Relaxed surfaces of HgLi2Cl4 (Fd-3m)

Miller indices refer to the conventional cell with roughly a = 10.6 Å. A slab's termination, or an adsorbate's site, needn't be the most stable one. Unless it was free, the lattice is the bulk crystal's, which may come from another functional.

A (111) slab (32 Cl, 8 Hg and 16 Li atoms), relaxed in r2SCAN+rVV10 with the first 22 atoms held:
56
Lattice="7.5145 0 0 0 13.0155 0 0 0 26.4111" pbc="T T F"
Cl 5.636 1.279 11.74
Cl 3.925 4.241 11.74
Cl 7.346 4.241 11.74
Cl 1.879 7.787 11.74
Cl 0.168 10.749 11.74
Cl 3.589 10.749 11.74
Cl 1.879 1.085 11.878
Cl 5.636 7.592 11.878
Li 0 2.169 13.206
Li 3.757 2.169 13.206
Li 5.636 5.423 13.206
Li 0 8.677 13.206
Li 3.757 8.677 13.206
Li 1.879 11.931 13.206
Cl 5.636 3.254 14.533
Cl 1.879 9.762 14.533
Cl 0.168 0.097 14.671
Cl 3.589 0.097 14.671
Cl 1.879 3.06 14.671
Cl 3.925 6.605 14.671
Cl 7.346 6.605 14.671
Cl 5.636 9.567 14.671
Li 3.564 4.42 7.896
Li 3.712 10.959 8.034
Li 7.422 10.957 7.968
Cl 7.147 2.262 8.326
Cl 5.589 5.289 8.447
Cl 1.668 5.492 8.374
Cl 5.571 12.128 8.414
Cl 0.066 8.783 8.495
Cl 3.513 8.762 8.457
Cl 3.828 2.247 8.555
Cl 1.8 11.942 8.65
Hg 5.538 7.579 9.393
Hg 1.599 1.633 9.476
Li 5.696 3.269 10.025
Li 1.801 9.577 10.112
Hg 1.898 5.407 10.813
Hg 5.632 11.945 10.987
Hg 5.636 11.925 15.409
Hg 1.789 5.453 15.616
Li 1.919 1.067 16.244
Li 5.645 7.337 16.356
Hg 5.188 3.62 17.024
Hg 2.096 9.699 17.015
Cl 0.07 2.099 17.792
Cl 3.655 1.925 17.864
Cl 6.262 5.553 17.876
Cl 4.033 8.45 17.944
Cl 0.081 8.51 17.934
Cl 1.931 12.061 17.896
Cl 2.499 5.38 17.971
Cl 5.504 11.928 18
Li 1.866 3.296 18.43
Li 5.801 9.742 18.415
Li 7.452 12.966 18.387

A (111) slab (32 Cl, 8 Hg and 16 Li atoms), relaxed in r2SCAN+rVV10 with the first 22 atoms held:
56
Lattice="7.5145 0 0 0 13.0155 0 0 0 26.4111" pbc="T T F"
Cl 5.636 3.254 11.466
Cl 1.879 9.762 11.466
Cl 0.168 0.097 11.603
Cl 3.589 0.097 11.603
Cl 1.879 3.06 11.603
Cl 3.925 6.605 11.603
Cl 7.346 6.605 11.603
Cl 5.636 9.567 11.603
Hg 1.879 5.423 12.439
Hg 5.636 11.931 12.439
Li 1.879 1.085 13.206
Li 5.636 7.592 13.206
Hg 5.636 3.254 13.973
Hg 1.879 9.762 13.973
Cl 0.168 2.072 14.808
Cl 3.589 2.072 14.808
Cl 5.636 5.617 14.808
Cl 3.925 8.58 14.808
Cl 7.346 8.58 14.808
Cl 1.879 12.125 14.808
Cl 1.879 5.423 14.945
Cl 5.636 11.931 14.945
Li 5.636 2.87 7.545
Cl 0.383 10.823 8.512
Cl 3.374 10.823 8.512
Cl 3.987 4.197 8.598
Cl 7.285 4.197 8.598
Cl 1.879 7.791 8.603
Hg 5.636 11.11 8.63
Cl 5.636 0.99 8.713
Cl 1.879 1.205 8.745
Hg 1.879 5.422 8.737
Cl 5.636 7.708 8.791
Li 0.037 1.976 10.036
Li 3.72 1.976 10.036
Li 1.879 12.236 10.011
Li 5.636 5.619 10.053
Li 3.765 8.574 10.083
Li 7.507 8.574 10.083
Li 0.008 0.103 16.328
Li 3.749 0.103 16.328
Li 1.879 3.058 16.358
Li 3.795 6.701 16.375
Li 7.477 6.701 16.375
Li 5.636 9.457 16.4
Cl 1.879 0.969 17.621
Hg 5.636 3.255 17.674
Cl 5.636 7.472 17.666
Cl 1.879 7.687 17.698
Cl 5.636 0.886 17.808
Cl 0.229 4.48 17.813
Cl 3.528 4.48 17.813
Hg 1.879 10.583 17.781
Cl 4.141 10.869 17.899
Cl 7.131 10.869 17.899
Li 1.879 5.807 18.866
